Relaxed surfaces of W5Se10Hf3F6Cl6 (Amm2)

Miller indices refer to the conventional cell with roughly a = 14.7 Å, b = 16.5 Å, c = 5.7 Å. A slab's termination, or an adsorbate's site, needn't be the most stable one. Unless it was free, the lattice is the bulk crystal's, which may come from another functional.

A (140) slab (18 Cl, 18 F, 9 Hf, 30 Se and 15 W atoms), relaxed in r2SCAN+rVV10 with the first 53 atoms held:
90
Lattice="5.7482 0 0 2.8741 30.2404 0 0 0 31.7766" pbc="T T F"
Cl 2.623 2.423 12.507
Cl 2.307 22.407 12.51
Se 6.752 14.153 12.613
Se 6.742 25.867 12.725
F 0.721 5 13.051
W 2.92 12.566 13.07
Hf 2.336 20.155 13.171
Se 3.862 29.506 13.417
F 3.527 5.121 13.472
Se 6.752 10.979 13.529
Cl 2.307 17.896 13.811
Cl 5.181 7.699 13.94
W 5.785 27.918 13.875
Se 3.877 14.617 14.222
F 6.402 20.474 14.279
Se 3.862 26.33 14.333
Hf 5.21 5.441 14.579
W 5.794 13.03 14.681
F 3.595 20.596 14.7
Se 6.742 29.969 15.026
Se 3.877 11.443 15.137
Cl 5.181 3.188 15.241
Cl 5.497 23.173 15.244
W 2.914 28.383 15.488
F 1.245 5.721 15.552
Se 6.742 15.082 15.835
Hf 5.206 20.938 15.888
Se 6.742 26.795 15.941
F 4.119 5.915 16.224
W 2.914 13.494 16.289
Cl 2.307 8.448 16.536
Cl 5.497 18.704 16.533
Se 1.003 0.194 16.639
Se 6.742 11.908 16.751
F 3.595 21.281 17.077
W 5.794 28.847 17.096
Hf 2.336 6.196 17.197
Se 3.862 15.547 17.443
F 6.402 21.403 17.498
Se 3.877 27.26 17.555
Cl 2.307 3.937 17.837
W 5.785 13.959 17.901
Cl 2.307 23.981 17.966
Se 3.877 0.658 18.248
F 0.653 6.515 18.305
Se 3.862 12.371 18.359
Hf 2.336 21.722 18.606
F 3.595 6.637 18.726
W 2.92 29.311 18.707
Se 6.742 16.01 19.052
Se 6.752 27.724 19.164
Cl 5.497 9.214 19.27
Cl 2.307 19.47 19.267
Cl 5.846 2.697 7.798
Se 3.909 12.782 7.766
Cl 5.998 6.489 8.195
F 3.328 4.627 8.393
Se 3.906 9.592 8.668
W 5.59 11.343 8.769
Hf 5.118 4.522 8.985
Se 6.827 13.412 9.41
W 2.792 11.631 9.793
F 0.965 4.284 10.407
Se 1.07 9.921 10.405
Se 7.665 28.763 10.477
F 4.166 4.352 10.826
Se 3.88 13.64 10.999
Cl 2.587 6.898 11.172
W 5.858 12.1 11.44
F 2.858 19.652 11.443
Hf 2.36 4.646 11.818
Se 3.878 10.559 11.877
W 7.997 27.851 12.524
W 2.975 14.449 19.526
Hf 5.213 6.99 20.007
Se 6.753 12.909 19.975
F 2.852 22.221 20.337
Se 3.966 16.644 20.535
F 1.458 6.699 20.566
Cl 4.702 4.893 20.958
F 3.562 7.856 21.018
W 5.677 14.936 21.156
Se 3.966 13.155 21.566
F 5.715 7.73 22.053
Hf 1.95 7.905 22.174
W 2.734 15.234 22.173
Se 6.798 16.988 22.254
Cl 1.997 10.153 22.612
Se 6.792 13.818 23.204
Cl 2.544 6.734 24.046

A (100) slab (6 Cl, 6 F, 3 Hf, 10 Se and 5 W atoms), relaxed in r2SCAN+rVV10 with the first 8 atoms held:
30
Lattice="5.7482 0 0 2.8741 8.3804 0 0 0 26.264" pbc="T T F"
Se 3.862 0 10.805
Se 0.994 1.674 10.805
Se 3.877 3.353 10.805
Se 6.752 5.027 10.805
Se 3.868 6.706 10.805
Cl 5.497 0 14.091
Cl 2.307 2.839 14.069
Cl 5.181 5.541 14.069
Se 3.867 0 7.502
Se 0.996 1.675 7.501
Se 3.873 3.352 7.5
Se 6.747 5.029 7.5
Se 3.87 6.705 7.501
W 0.038 0 9.153
W 2.915 1.677 9.153
W 5.793 3.352 9.152
W 2.919 5.028 9.152
W 5.789 6.703 9.153
Hf 5.205 0 16.415
F 3.597 1.239 16.392
F 0.663 1.664 16.428
Hf 2.338 2.827 16.417
F 4.118 3.844 16.417
F 6.992 4.536 16.417
Hf 5.213 5.553 16.417
F 3.538 6.717 16.428
F 6.472 7.141 16.392
Cl 5.426 0 18.748
Cl 2.326 2.826 18.764
Cl 5.201 5.555 18.764

A (320) slab (18 Cl, 18 F, 9 Hf, 30 Se and 15 W atoms), relaxed in r2SCAN+rVV10 with the first 50 atoms held:
90
Lattice="5.7482 0 0 2.8741 29.0368 0 0 0 31.2031" pbc="T T F"
W 2.92 26.134 12.284
Se 3.862 0.827 12.53
Cl 5.181 7.258 12.476
F 6.469 11.961 12.483
Cl 2.307 16.863 12.604
F 3.527 12.341 12.702
Se 3.877 23.857 12.876
W 5.789 27.584 13.121
Hf 5.21 13.339 13.279
Se 0.994 2.276 13.368
Se 6.752 25.307 13.713
F 6.993 14.215 13.786
Cl 2.623 9.727 13.878
W 0.037 0 13.961
Cl 5.497 19.31 14.044
F 4.119 14.821 14.136
Se 3.877 3.73 14.208
Hf 2.336 15.698 14.642
Se 3.868 26.761 14.554
W 2.914 1.453 14.8
Se 1.003 5.179 15.046
F 6.402 16.696 15.219
Cl 5.181 12.174 15.317
F 3.595 17.075 15.438
Cl 2.307 21.779 15.445
Se 6.737 28.21 15.392
W 5.794 2.902 15.638
Se 3.868 6.633 15.886
Hf 5.206 18.146 16.057
Se 0.994 0.623 16.229
W 2.92 4.354 16.477
Se 0.988 8.083 16.723
Cl 2.307 14.514 16.669
F 3.595 19.217 16.676
Cl 5.181 24.119 16.797
F 6.402 19.597 16.895
Se 3.877 2.077 17.069
W 5.789 5.803 17.314
Hf 2.336 20.595 17.472
Se 3.868 9.532 17.561
Se 1.003 3.526 17.906
F 4.119 21.471 17.979
Cl 5.497 16.983 18.071
W 2.911 7.256 18.154
Cl 8.371 26.566 18.237
F 6.993 22.077 18.329
Se 6.752 10.986 18.401
Se 3.868 4.98 18.747
Hf 5.21 22.954 18.835
W 5.789 8.709 18.993
Se 6.558 21.181 7.545
Se 3.689 22.478 8.33
Cl 5.391 7.927 8.703
Se 6.734 24.281 9.144
Se 1.953 18.357 9.497
W 2.195 20.605 9.46
Cl 2.026 11.924 9.712
W 5.817 22.066 9.703
Se 3.875 25.585 10.002
W 2.876 23.355 10.594
Hf 4.866 8.738 10.786
F 2.896 8.876 10.82
Se 6.751 27.003 10.868
F 4.364 10.689 11.156
Se 3.98 21.002 11.163
Cl 5.164 14.547 11.262
F 6.515 9.666 11.358
W 5.78 24.729 11.442
Se 3.867 28.418 11.697
Hf 2.376 10.866 11.79
Se 6.774 22.43 12.015
F 3.397 23.804 19.426
Cl 2.323 19.423 19.504
Se 0.993 6.437 19.591
Se 4.617 13.614 19.594
F 6.523 24.344 19.563
W 2.918 9.966 19.859
Cl 2.03 0.512 20.046
W 5.002 11.443 20.115
Hf 8.115 25.432 20.292
Se 3.879 7.773 20.436
F 6.483 26.786 20.436
F 4.381 25.602 20.798
Cl 5.242 21.797 20.88
Hf 4.861 27.586 21.233
Se 6.571 9.574 21.267
F 2.889 27.362 21.296
Se 3.653 10.941 22.043
Cl 7.599 24.608 22.437
Cl 5.455 27.985 23.403
